Relaxed structures: F-43m Li2AgSb(110) on Fd-3m Si(100)

3 cells of Li2AgSb(110) on 6 of Si(100), with [1-1-2] along [011]; the film is strained by +1.0% and −4.7% in the plane and +1.5% along its normal. The learned potential PET-MAD placed the film on the substrate, for up to three pairs of terminations. DFT then relaxed up to 6 Å on each side of the interface, with the rest of the substrate held and the rest of the film rigid, and the same atoms of each slab alone.

The interface (30 Ag, 12 H, 60 Li, 30 Sb and 102 Si atoms), relaxed in r2SCAN+rVV10:
234
Lattice="7.6806 0 0 0 11.5209 0 0 0 60.48" pbc="T T F"
H 1.923 1.66 7.01
H 5.763 1.66 7.01
H 1.923 5.5 7.01
H 5.763 5.5 7.01
H 1.923 9.34 7.01
H 5.763 9.34 7.01
H 1.915 3.691 8.16
H 5.755 3.691 8.16
H 1.915 7.531 8.16
H 5.755 7.531 8.16
H 1.915 11.371 8.16
H 5.755 11.371 8.16
Si 1.92 2.223 8.384
Si 5.76 2.223 8.384
Si 1.92 6.063 8.384
Si 5.76 6.063 8.384
Si 1.92 9.904 8.384
Si 5.76 9.904 8.384
Si 3.839 1.896 9.675
Si 7.679 1.896 9.675
Si 3.839 5.736 9.675
Si 7.679 5.736 9.675
Si 3.839 9.576 9.675
Si 7.679 9.576 9.675
Si 0 3.818 11.031
Si 3.841 3.818 11.031
Si 0 7.658 11.031
Si 3.841 7.658 11.031
Si 0 11.498 11.031
Si 3.841 11.498 11.031
Si 1.92 0.002 12.387
Si 5.76 0.002 12.387
Si 1.92 3.842 12.387
Si 5.76 3.842 12.387
Si 1.92 7.683 12.387
Si 5.76 7.683 12.387
Si 1.92 1.92 13.742
Si 5.76 1.92 13.742
Si 1.92 5.76 13.742
Si 5.76 5.76 13.742
Si 1.92 9.601 13.742
Si 5.76 9.601 13.742
Si 0 1.92 15.1
Si 3.84 1.92 15.1
Si 0 5.76 15.1
Si 3.84 5.76 15.1
Si 0 9.601 15.1
Si 3.84 9.601 15.1
Si 0 0 16.457
Si 3.84 0 16.457
Si 0 3.84 16.457
Si 3.84 3.84 16.457
Si 0 7.681 16.457
Si 3.84 7.681 16.457
Si 1.92 0 17.815
Si 5.76 0 17.815
Si 1.92 3.84 17.815
Si 5.76 3.84 17.815
Si 1.92 7.681 17.815
Si 5.76 7.681 17.815
Si 1.92 1.92 19.173
Si 5.76 1.92 19.173
Si 1.92 5.76 19.173
Si 5.76 5.76 19.173
Si 1.92 9.601 19.173
Si 5.76 9.601 19.173
Si 0 1.92 20.531
Si 3.84 1.92 20.531
Si 0 5.76 20.531
Si 3.84 5.76 20.531
Si 0 9.601 20.531
Si 3.84 9.601 20.531
Si 0 0 21.888
Si 3.84 0 21.888
Si 0 3.84 21.888
Si 3.84 3.84 21.888
Si 0 7.681 21.888
Si 3.84 7.681 21.888
Si 1.92 0 23.246
Si 5.76 0 23.246
Si 1.92 3.84 23.246
Si 5.76 3.84 23.246
Si 1.92 7.681 23.246
Si 5.76 7.681 23.246
Si 1.92 1.92 24.604
Si 5.76 1.92 24.604
Si 1.92 5.76 24.604
Si 5.76 5.76 24.604
Si 1.92 9.601 24.604
Si 5.76 9.601 24.604
Si 0.004 9.598 25.904
Si 0.009 1.864 25.956
Si 3.831 1.978 25.974
Si 3.83 5.696 25.975
Si 0.015 5.811 25.959
Si 3.83 9.602 26.014
Si 7.667 3.835 27.198
Si 3.849 0.083 27.32
Si 3.799 7.597 27.313
Si 0.074 7.766 27.319
Si 0.05 11.429 27.317
Si 3.779 3.834 27.46
Si 5.801 0.046 28.647
Si 5.836 3.79 28.643
Si 5.778 7.67 28.554
Si 1.736 3.864 28.744
Si 1.962 11.454 28.723
Si 1.944 7.682 28.79
Si 6.34 5.778 29.804
Si 5.282 9.577 29.798
Si 1.127 1.862 29.881
Si 6.311 1.924 30.027
Si 1.089 5.781 30.027
Si 2.799 9.603 30.037
Li 4.604 0.028 31.674
Li 2.124 7.528 31.686
Sb 7.045 9.47 31.889
Li 7.34 3.813 32.028
Li 2.292 4.604 32.03
Sb 4.755 5.611 31.987
Ag 4.91 2.716 32.063
Sb 2.251 1.729 32.217
Ag 7.371 6.666 32.208
Li 4.5 8.523 32.243
Li 7.296 0.794 32.255
Ag 2.118 10.371 32.301
Ag 5.93 10.352 34.349
Li 5.961 4.605 34.399
Li 5.934 7.489 34.447
Li 0.763 8.401 34.382
Li 3.433 0.609 34.501
Sb 5.918 1.709 34.542
Ag 0.827 2.717 34.457
Li 3.419 3.567 34.504
Sb 0.869 5.554 34.5
Ag 3.44 6.531 34.467
Sb 3.306 9.354 34.578
Li 0.797 11.368 34.625
Li 7.217 0.781 36.846
Sb 2.089 1.736 36.846
Ag 4.687 2.718 36.846
Li 7.23 3.668 36.846
Li 2.096 4.622 36.846
Sb 4.65 5.577 36.846
Ag 7.247 6.558 36.846
Li 2.11 7.508 36.846
Li 4.657 8.462 36.846
Sb 7.21 9.417 36.846
Ag 2.127 10.398 36.846
Li 4.67 11.348 36.846
Li 3.376 0.781 39.209
Sb 5.93 1.736 39.209
Ag 0.847 2.718 39.209
Li 3.39 3.668 39.208
Li 5.937 4.622 39.209
Sb 0.809 5.577 39.209
Ag 3.407 6.558 39.209
Li 5.95 7.508 39.208
Li 0.816 8.462 39.209
Sb 3.37 9.417 39.209
Ag 5.967 10.398 39.209
Li 0.83 11.348 39.208
Li 7.217 0.781 41.572
Sb 2.089 1.736 41.571
Ag 4.687 2.718 41.572
Li 7.23 3.668 41.571
Li 2.096 4.622 41.572
Sb 4.65 5.577 41.571
Ag 7.247 6.558 41.572
Li 2.11 7.508 41.571
Li 4.657 8.462 41.572
Sb 7.21 9.417 41.571
Ag 2.127 10.398 41.572
Li 4.67 11.348 41.571
Li 3.376 0.781 43.934
Sb 5.93 1.736 43.934
Ag 0.847 2.718 43.934
Li 3.39 3.668 43.934
Li 5.937 4.622 43.934
Sb 0.809 5.577 43.934
Ag 3.407 6.558 43.934
Li 5.95 7.508 43.934
Li 0.816 8.462 43.934
Sb 3.37 9.417 43.934
Ag 5.967 10.398 43.934
Li 0.83 11.348 43.934
Li 7.217 0.781 46.297
Sb 2.089 1.736 46.297
Ag 4.687 2.718 46.297
Li 7.23 3.668 46.296
Li 2.096 4.622 46.297
Sb 4.65 5.577 46.297
Ag 7.247 6.558 46.297
Li 2.11 7.508 46.296
Li 4.657 8.462 46.297
Sb 7.21 9.417 46.297
Ag 2.127 10.398 46.297
Li 4.67 11.348 46.296
Li 3.376 0.781 48.66
Sb 5.93 1.736 48.659
Ag 0.847 2.718 48.66
Li 3.39 3.668 48.659
Li 5.937 4.622 48.66
Sb 0.809 5.577 48.659
Ag 3.407 6.558 48.66
Li 5.95 7.508 48.659
Li 0.816 8.462 48.66
Sb 3.37 9.417 48.659
Ag 5.967 10.398 48.66
Li 0.83 11.348 48.659
Li 7.173 3.761 50.889
Li 2.052 7.601 50.889
Li 4.612 11.442 50.889
Li 7.132 0.874 51.044
Sb 2.116 1.705 51.042
Li 2.012 4.714 51.044
Sb 4.676 5.546 51.042
Li 4.572 8.554 51.044
Sb 7.236 9.386 51.042
Ag 4.752 2.675 51.054
Ag 7.312 6.516 51.054
Ag 2.192 10.356 51.054
Ag 0.632 2.808 53.089
Ag 3.193 6.648 53.089
Ag 5.753 10.488 53.089
Li 3.255 3.66 53.184
Li 5.816 7.5 53.184
Li 0.695 11.34 53.184
Li 3.459 0.579 53.416
Li 6.02 4.419 53.416
Li 0.899 8.259 53.416
Sb 5.863 1.7 53.522
Sb 0.742 5.54 53.522
Sb 3.302 9.38 53.522

The strained slab of F-43m Li2AgSb(110) alone (30 Ag, 60 Li and 30 Sb atoms), relaxed in r2SCAN+rVV10:
120
Lattice="7.6806 0 0 0 11.5209 0 0 0 34.56" pbc="T T F"
Sb 2.023 1.674 6.513
Sb 4.591 5.508 6.504
Sb 7.153 9.346 6.507
Li 7.303 0.532 6.597
Li 2.184 4.386 6.616
Li 4.747 8.217 6.6
Li 7.096 3.626 6.816
Li 1.97 7.487 6.823
Li 4.532 11.319 6.827
Ag 4.46 2.781 6.979
Ag 7.024 6.617 6.981
Ag 1.902 10.466 6.982
Li 3.337 0.893 8.992
Sb 6.004 1.722 8.982
Ag 0.959 2.72 8.985
Li 5.902 4.729 8.986
Sb 0.887 5.567 8.988
Ag 3.525 6.553 8.975
Li 0.781 8.575 8.994
Sb 3.447 9.403 8.983
Ag 6.086 10.393 8.977
Li 3.383 3.814 9.148
Li 5.942 7.655 9.143
Li 0.82 11.504 9.143
Li 7.229 0.761 11.375
Sb 2.101 1.716 11.375
Ag 4.699 2.697 11.376
Li 7.242 3.647 11.375
Li 2.108 4.601 11.375
Sb 4.662 5.556 11.375
Ag 7.259 6.537 11.376
Li 2.122 7.488 11.375
Li 4.668 8.442 11.375
Sb 7.222 9.396 11.375
Ag 2.139 10.378 11.376
Li 4.682 11.328 11.375
Li 3.388 0.761 13.738
Sb 5.942 1.716 13.738
Ag 0.859 2.697 13.738
Li 3.402 3.647 13.737
Li 5.949 4.601 13.738
Sb 0.821 5.556 13.738
Ag 3.419 6.537 13.738
Li 5.962 7.488 13.737
Li 0.828 8.442 13.738
Sb 3.381 9.396 13.738
Ag 5.979 10.378 13.738
Li 0.842 11.328 13.737
Li 7.229 0.761 16.101
Sb 2.101 1.716 16.101
Ag 4.699 2.697 16.101
Li 7.242 3.647 16.1
Li 2.108 4.601 16.101
Sb 4.662 5.556 16.101
Ag 7.259 6.537 16.101
Li 2.122 7.488 16.1
Li 4.668 8.442 16.101
Sb 7.222 9.396 16.101
Ag 2.139 10.378 16.101
Li 4.682 11.328 16.1
Li 3.388 0.761 18.463
Sb 5.942 1.716 18.463
Ag 0.859 2.697 18.463
Li 3.402 3.647 18.463
Li 5.949 4.601 18.463
Sb 0.821 5.556 18.463
Ag 3.419 6.537 18.463
Li 5.962 7.488 18.463
Li 0.828 8.442 18.463
Sb 3.381 9.396 18.463
Ag 5.979 10.378 18.463
Li 0.842 11.328 18.463
Li 7.229 0.761 20.826
Sb 2.101 1.716 20.826
Ag 4.699 2.697 20.826
Li 7.242 3.647 20.825
Li 2.108 4.601 20.826
Sb 4.662 5.556 20.826
Ag 7.259 6.537 20.826
Li 2.122 7.488 20.825
Li 4.668 8.442 20.826
Sb 7.222 9.396 20.826
Ag 2.139 10.378 20.826
Li 4.682 11.328 20.825
Li 3.388 0.761 23.189
Sb 5.942 1.716 23.189
Ag 0.859 2.697 23.189
Li 3.402 3.647 23.188
Li 5.949 4.601 23.189
Sb 0.821 5.556 23.189
Ag 3.419 6.537 23.189
Li 5.962 7.488 23.188
Li 0.828 8.442 23.189
Sb 3.381 9.396 23.189
Ag 5.979 10.378 23.189
Li 0.842 11.328 23.188
Li 7.185 3.741 25.419
Li 2.064 7.581 25.419
Li 4.625 11.421 25.419
Li 7.144 0.853 25.573
Sb 2.128 1.685 25.571
Ag 4.764 2.655 25.583
Li 2.024 4.694 25.573
Sb 4.688 5.525 25.571
Ag 7.324 6.495 25.583
Li 4.584 8.534 25.573
Sb 7.248 9.365 25.571
Ag 2.204 10.335 25.583
Ag 0.644 2.787 27.618
Ag 3.204 6.627 27.618
Ag 5.765 10.468 27.618
Li 3.267 3.639 27.713
Li 5.827 7.479 27.713
Li 0.707 11.32 27.713
Li 3.471 0.558 27.946
Li 6.032 4.398 27.946
Li 0.911 8.239 27.946
Sb 5.875 1.679 28.051
Sb 0.754 5.519 28.051
Sb 3.314 9.36 28.051
